Relaxed crystal structures

Ni3SiH (P4/mbm), relaxed in r2SCAN:
{"group": "P4/mbm", "cell": {"a": 4.926, "c": 3.672}, "sites": [["Ni", "2a", 0, 0, 0], ["Ni", "4h", 0.1977, 0.6977, 0.5], ["Si", "2d", 0, 0.5, 0], ["H", "2b", 0, 0, 0.5]]}

KNi4P3 (P4/mmm), relaxed in r2SCAN:
{"group": "P4/mmm", "cell": {"a": 3.646, "c": 9.474}, "sites": [["K", "1a", 0, 0, 0], ["P", "1b", 0, 0, 0.5], ["P", "2h", 0.5, 0.5, 0.225], ["Ni", "4i", 0, 0.5, 0.3588]]}

KNi4P3 (P4/mmm), relaxed in PBEsol:
{"group": "P4/mmm", "cell": {"a": 3.634, "c": 9.328}, "sites": [["K", "1a", 0, 0, 0], ["P", "1b", 0, 0, 0.5], ["P", "2h", 0.5, 0.5, 0.2216], ["Ni", "4i", 0, 0.5, 0.3576]]}

CsNi4P3 (P4/mmm), relaxed in r2SCAN:
{"group": "P4/mmm", "cell": {"a": 3.669, "c": 10.114}, "sites": [["Cs", "1a", 0, 0, 0], ["P", "1b", 0, 0, 0.5], ["P", "2h", 0.5, 0.5, 0.2438], ["Ni", "4i", 0, 0.5, 0.3684]]}

Ni3Al2Te (R-3m), relaxed in r2SCAN:
{"group": "R-3m", "cell": {"a": 4.056, "c": 35.015}, "sites": [["Ni", "3a", 0, 0, 0], ["Ni", "3b", 0, 0, 0.5], ["Ni", "6c", 0, 0, 0.0736], ["Ni", "6c", 0, 0, 0.2164], ["Al", "6c", 0, 0, 0.4316], ["Al", "6c", 0, 0, 0.1441], ["Te", "6c", 0, 0, 0.2942]]}

CsNi14Al8P2 (P4/mmm), relaxed in r2SCAN:
{"group": "P4/mmm", "cell": {"a": 3.965, "c": 21.371}, "sites": [["Cs", "1a", 0, 0, 0], ["P", "2h", 0.5, 0.5, 0.1148], ["Ni", "4i", 0, 0.5, 0.158], ["Ni", "2h", 0.5, 0.5, 0.2274], ["Al", "2g", 0, 0, 0.2254], ["Ni", "4i", 0, 0.5, 0.2958], ["Al", "2g", 0, 0, 0.3631], ["Al", "2h", 0.5, 0.5, 0.3612], ["Ni", "4i", 0, 0.5, 0.4321], ["Al", "1b", 0, 0, 0.5], ["Al", "1d", 0.5, 0.5, 0.5]]}

CsNi16Al10Te2 (P4/mmm), relaxed in r2SCAN:
{"group": "P4/mmm", "cell": {"a": 4.033, "c": 24.996}, "sites": [["Cs", "1a", 0, 0, 0], ["Te", "2h", 0.5, 0.5, 0.101], ["Ni", "4i", 0, 0.5, 0.1603], ["Ni", "2h", 0.5, 0.5, 0.2163], ["Al", "2g", 0, 0, 0.214], ["Ni", "4i", 0, 0.5, 0.2722], ["Al", "2g", 0, 0, 0.3284], ["Al", "2h", 0.5, 0.5, 0.3262], ["Ni", "4i", 0, 0.5, 0.3847], ["Al", "2g", 0, 0, 0.4427], ["Al", "2h", 0.5, 0.5, 0.4424], ["Ni", "2e", 0, 0.5, 0.5]]}

CsNi16Al10Te2 (P4/mmm), relaxed in PBEsol:
{"group": "P4/mmm", "cell": {"a": 4.025, "c": 24.725}, "sites": [["Cs", "1a", 0, 0, 0], ["Te", "2h", 0.5, 0.5, 0.0974], ["Ni", "4i", 0, 0.5, 0.1563], ["Ni", "2h", 0.5, 0.5, 0.2129], ["Al", "2g", 0, 0, 0.2104], ["Ni", "4i", 0, 0.5, 0.2693], ["Al", "2g", 0, 0, 0.3263], ["Al", "2h", 0.5, 0.5, 0.3239], ["Ni", "4i", 0, 0.5, 0.3833], ["Al", "2g", 0, 0, 0.442], ["Al", "2h", 0.5, 0.5, 0.4416], ["Ni", "2e", 0, 0.5, 0.5]]}

Ni18TlAl12Te2 (P4/mmm), relaxed in r2SCAN:
{"group": "P4/mmm", "cell": {"a": 3.973, "c": 27.863}, "sites": [["Tl", "1a", 0, 0, 0], ["Te", "2h", 0.5, 0.5, 0.0786], ["Ni", "4i", 0, 0.5, 0.1337], ["Ni", "2h", 0.5, 0.5, 0.1856], ["Al", "2g", 0, 0, 0.1837], ["Ni", "4i", 0, 0.5, 0.2372], ["Al", "2g", 0, 0, 0.2891], ["Al", "2h", 0.5, 0.5, 0.2874], ["Ni", "4i", 0, 0.5, 0.3412], ["Al", "2g", 0, 0, 0.3944], ["Al", "2h", 0.5, 0.5, 0.394], ["Ni", "4i", 0, 0.5, 0.4473], ["Al", "1b", 0, 0, 0.5], ["Al", "1d", 0.5, 0.5, 0.5]]}

RbNi18Al12Te2 (P4/mmm), relaxed in r2SCAN:
{"group": "P4/mmm", "cell": {"a": 3.999, "c": 27.919}, "sites": [["Rb", "1a", 0, 0, 0], ["Te", "2h", 0.5, 0.5, 0.0843], ["Ni", "4i", 0, 0.5, 0.1382], ["Ni", "2h", 0.5, 0.5, 0.1895], ["Al", "2g", 0, 0, 0.1875], ["Ni", "4i", 0, 0.5, 0.2403], ["Al", "2g", 0, 0, 0.2916], ["Al", "2h", 0.5, 0.5, 0.2898], ["Ni", "4i", 0, 0.5, 0.3431], ["Al", "2g", 0, 0, 0.3957], ["Al", "2h", 0.5, 0.5, 0.3952], ["Ni", "4i", 0, 0.5, 0.4478], ["Al", "1b", 0, 0, 0.5], ["Al", "1d", 0.5, 0.5, 0.5]]}

Ni10Al7Bi (I4/mmm), relaxed in r2SCAN:
{"group": "I4/mmm", "cell": {"a": 3.96, "c": 59.331}, "sites": [["Bi", "4e", 0, 0, 0.2264], ["Ni", "4c", 0, 0.5, 0], ["Ni", "8g", 0, 0.5, 0.0497], ["Ni", "8g", 0, 0.5, 0.0998], ["Ni", "8g", 0, 0.5, 0.1486], ["Ni", "8g", 0, 0.5, 0.197], ["Ni", "4e", 0, 0, 0.1731], ["Al", "4e", 0, 0, 0.3262], ["Al", "4e", 0, 0, 0.0249], ["Al", "4e", 0, 0, 0.4751], ["Al", "4e", 0, 0, 0.0748], ["Al", "4e", 0, 0, 0.4253], ["Al", "4e", 0, 0, 0.1251], ["Al", "4e", 0, 0, 0.3757]]}

Ni16TlAl10P2 (P4/mmm), relaxed in r2SCAN:
{"group": "P4/mmm", "cell": {"a": 3.972, "c": 23.482}, "sites": [["Tl", "1a", 0, 0, 0], ["P", "2h", 0.5, 0.5, 0.0882], ["Ni", "4i", 0, 0.5, 0.1265], ["Ni", "2h", 0.5, 0.5, 0.1897], ["Al", "2g", 0, 0, 0.1879], ["Ni", "4i", 0, 0.5, 0.2516], ["Al", "2g", 0, 0, 0.313], ["Al", "2h", 0.5, 0.5, 0.3111], ["Ni", "4i", 0, 0.5, 0.3754], ["Al", "2g", 0, 0, 0.4377], ["Al", "2h", 0.5, 0.5, 0.4374], ["Ni", "2e", 0, 0.5, 0.5]]}

CsNi32Al22Te2 (P4/mmm), relaxed in r2SCAN:
{"group": "P4/mmm", "cell": {"a": 4.014, "c": 45.225}, "sites": [["Cs", "1a", 0, 0, 0], ["Te", "2h", 0.5, 0.5, 0.0561], ["Ni", "4i", 0, 0.5, 0.0891], ["Ni", "2h", 0.5, 0.5, 0.1204], ["Al", "2g", 0, 0, 0.1192], ["Ni", "4i", 0, 0.5, 0.1516], ["Al", "2g", 0, 0, 0.183], ["Al", "2h", 0.5, 0.5, 0.1818], ["Ni", "4i", 0, 0.5, 0.2145], ["Al", "2g", 0, 0, 0.2469], ["Al", "2h", 0.5, 0.5, 0.2465], ["Ni", "4i", 0, 0.5, 0.2789], ["Al", "2g", 0, 0, 0.3119], ["Al", "2h", 0.5, 0.5, 0.3104], ["Ni", "4i", 0, 0.5, 0.3423], ["Ni", "2g", 0, 0, 0.3736], ["Al", "2h", 0.5, 0.5, 0.3734], ["Ni", "4i", 0, 0.5, 0.4048], ["Al", "2g", 0, 0, 0.4351], ["Al", "2h", 0.5, 0.5, 0.4364], ["Ni", "4i", 0, 0.5, 0.4679], ["Al", "1b", 0, 0, 0.5], ["Al", "1d", 0.5, 0.5, 0.5]]}

CsNi30Be16As2 (P4/mmm), relaxed in r2SCAN:
{"group": "P4/mmm", "cell": {"a": 3.61, "c": 39.104}, "sites": [["Cs", "1a", 0, 0, 0], ["As", "2h", 0.5, 0.5, 0.0656], ["Ni", "4i", 0, 0.5, 0.1024], ["Ni", "2h", 0.5, 0.5, 0.1451], ["Ni", "2g", 0, 0, 0.145], ["Ni", "4i", 0, 0.5, 0.188], ["Be", "2g", 0, 0, 0.2209], ["Be", "2h", 0.5, 0.5, 0.2209], ["Ni", "4i", 0, 0.5, 0.2554], ["Be", "2g", 0, 0, 0.2888], ["Be", "2h", 0.5, 0.5, 0.2888], ["Ni", "4i", 0, 0.5, 0.3225], ["Be", "2g", 0, 0, 0.3563], ["Be", "2h", 0.5, 0.5, 0.3563], ["Ni", "4i", 0, 0.5, 0.3897], ["Be", "2g", 0, 0, 0.4242], ["Be", "2h", 0.5, 0.5, 0.4242], ["Ni", "4i", 0, 0.5, 0.4571], ["Ni", "1b", 0, 0, 0.5], ["Ni", "1d", 0.5, 0.5, 0.5]]}
